Relaxed point defects in Ba3Y2O6 (I4/mmm)

Each is one defect in a periodic cell, named by the atoms that it adds and removes. Nearby atoms may have rearranged, and its site needn't be the most stable one. Unless it was free, the lattice is the bulk crystal's, which may come from another functional.

One interstitial Br atom (Ba15BrO30Y10, charge -1), loosely relaxed in r2SCAN:
56
Lattice="8.748 -4.374 0 -4.374 -8.748 0 -2.187 -2.187 -10.7375" pbc="T T T"
Ba 2.178 -10.964 -10.716
O -2.245 -8.7 -9.2
O 2.16 -8.697 -9.158
O 0.028 -6.531 -9.217
O 2.241 -4.359 -9.232
O 2.192 -13.103 -9.124
O 4.383 -6.515 -9.138
O -2.164 -4.362 -9.078
O -4.375 -10.917 -8.862
O 4.353 -10.901 -8.81
O -0.005 -10.902 -8.744
Y -0.073 -8.679 -8.73
Y 4.374 -8.696 -8.736
Y 0.075 -4.388 -8.724
Y 0.01 -13.116 -8.478
Y -4.39 -8.714 -8.43
Ba -2.176 -10.927 -6.876
Ba 2.149 -10.303 -6.862
Ba 6.627 -7.093 -6.858
Ba -2.121 -6.57 -6.868
Ba 2.113 -6.523 -6.861
O 4.321 -8.569 -6.614
O -0.003 -8.504 -6.613
O 0.013 -4.511 -6.606
O -3.553 -8.691 -6.457
O 3.59 -4.464 -6.489
Br 2.193 -13.059 -5.738
O -2.224 -10.91 -4.25
O 2.103 -10.134 -4.311
O 6.704 -7.252 -4.328
O 2.079 -6.597 -4.26
O -2.171 -6.476 -4.261
Ba 4.382 -8.688 -3.954
Ba -0.036 -8.612 -3.975
Ba 0.045 -4.447 -3.977
Ba 4.042 -4.358 -3.954
Ba -4.044 -8.703 -3.947
Y 2.16 -10.843 -2.317
Y 6.593 -6.559 -2.335
Y 2.179 -6.584 -2.148
Y -2.195 -6.461 -2.143
O 6.566 -4.326 -2.105
Y 2.172 -2.154 -2.147
O 4.392 -6.531 -2.033
O -0.012 -10.888 -1.887
O 4.348 -10.874 -1.918
O -0.011 -6.52 -1.862
O -2.192 -8.682 -1.762
O 2.177 -4.365 -1.836
O -0.008 -2.139 -1.784
O -2.216 -4.314 -1.577
O 2.175 -8.716 -1.523
Ba 4.349 -13.025 -0.058
Ba -0.029 -4.335 -0.058
Ba 4.449 -4.328 -0.14
Ba -0.028 -8.719 -0.032

One interstitial Br atom (Ba15BrO30Y10, charge +1), loosely relaxed in r2SCAN:
56
Lattice="8.748 -4.374 0 -4.374 -8.748 0 -2.187 -2.187 -10.7375" pbc="T T T"
Ba -2.18 -2.206 -10.72
O 4.397 -10.967 -9.437
O 2.23 -8.862 -9.14
O 2.139 -4.383 -9.076
O 2.166 -13.151 -8.958
O -0.036 -11.016 -9.032
O 4.342 -6.674 -8.99
O 0.037 -6.606 -9.034
O -2.189 -4.359 -8.933
Y -0.085 -13.246 -8.709
O -2.173 -8.774 -8.695
Y 0.067 -8.824 -8.694
Y 4.369 -8.852 -8.632
Y 0.007 -4.377 -8.571
O -4.387 -10.862 -8.478
Y -4.361 -8.607 -8.537
Ba -2.186 -11.016 -6.888
Ba 6.479 -6.559 -6.866
Ba 1.583 -11.214 -6.771
Ba -1.55 -6.789 -6.751
Ba 2.218 -6.595 -6.803
O 0.215 -8.846 -6.574
O 4.187 -4.49 -6.575
O 0.172 -4.641 -6.487
O 4.432 -8.325 -6.382
O -4.494 -8.056 -6.418
Br 4.367 -10.349 -6.225
O -2.289 -10.65 -4.324
O 6.632 -6.226 -4.281
O 1.704 -11.176 -4.247
O -1.623 -6.759 -4.222
O 2.078 -6.628 -4.236
Ba -4.374 -8.758 -3.897
Ba 0.071 -8.824 -3.943
Ba 4.346 -4.475 -3.911
Ba 0.046 -4.448 -3.917
Ba 4.341 -8.592 -3.648
Y 2.123 -10.995 -2.199
Y -2.11 -6.59 -2.19
Y 6.617 -6.521 -2.176
Y 2.189 -2.141 -2.209
O 4.385 -10.935 -2.148
Y 2.141 -6.563 -2.138
O -2.174 -4.363 -2.115
O 2.192 -4.354 -1.97
O 4.379 -6.568 -1.852
O 2.174 -8.784 -1.828
O -0.033 -10.928 -1.677
O 0.023 -2.163 -1.702
O -2.201 -8.737 -1.571
O 6.602 -4.366 -1.602
O 0.022 -6.539 -1.508
Ba -0.011 -8.771 -0.01
Ba 4.352 -8.816 -0.041
Ba 4.351 -4.404 -0.045
Ba 0.073 -4.327 -0.029

One interstitial Br atom (Ba15BrO30Y10, atomic moments summing to 0.8 μB), loosely relaxed in r2SCAN:
56
Lattice="8.748 -4.374 0 -4.374 -8.748 0 -2.187 -2.187 -10.7375" pbc="T T T"
Ba 2.172 -15.271 -10.658
Ba -2.211 -10.901 -10.713
Ba -2.168 -6.519 -10.693
Ba 2.16 -6.525 -10.673
O 0.029 -10.895 -9.174
O -2.178 -4.348 -9.245
O 4.411 -10.893 -9.098
O 2.149 -13.034 -9.029
O -2.169 -8.778 -8.953
O 2.274 -8.723 -9.008
O 2.087 -4.317 -9.001
O -0.037 -6.55 -8.824
Y -0.089 -13.033 -8.65
O -4.434 -10.903 -8.704
Y -4.388 -8.701 -8.652
O 4.38 -6.511 -8.658
Y 0.084 -8.766 -8.643
Y 4.463 -8.734 -8.462
Y -0.096 -4.343 -8.42
Ba -2.145 -10.964 -6.772
Ba 2.151 -10.844 -6.76
Ba 2.219 -6.586 -6.778
Ba -2.134 -7.188 -6.719
Ba 6.478 -5.844 -6.73
O -0.045 -12.826 -6.538
O 0.043 -8.891 -6.522
O -4.453 -8.564 -6.526
O 3.851 -8.83 -6.378
O 0.645 -4.385 -6.336
Br -2.06 -4.322 -5.973
O 2.086 -11.003 -4.189
O -2.129 -10.836 -4.182
O -2.082 -7.226 -4.216
O 2.267 -6.506 -4.181
O 6.403 -5.859 -4.192
Ba 0.055 -8.824 -3.884
Ba -4.402 -8.699 -3.858
Ba 4.301 -4.233 -3.89
Ba 4.223 -8.693 -3.8
Ba 0.196 -4.328 -3.723
Y -2.164 -6.587 -2.22
Y 6.525 -6.449 -2.178
O -2.191 -4.332 -2.212
Y 2.179 -10.944 -2.083
Y 2.197 -6.533 -2.082
Y 2.183 -2.09 -2.063
O 4.394 -10.887 -1.884
O -0.027 -2.154 -1.918
O 2.187 -8.733 -1.806
O -0.005 -10.888 -1.723
O 0.002 -6.507 -1.741
O 4.365 -6.532 -1.672
O 2.188 -4.311 -1.694
O -2.214 -8.702 -1.477
O 6.551 -4.322 -1.443
Ba 4.425 -8.704 -0.013
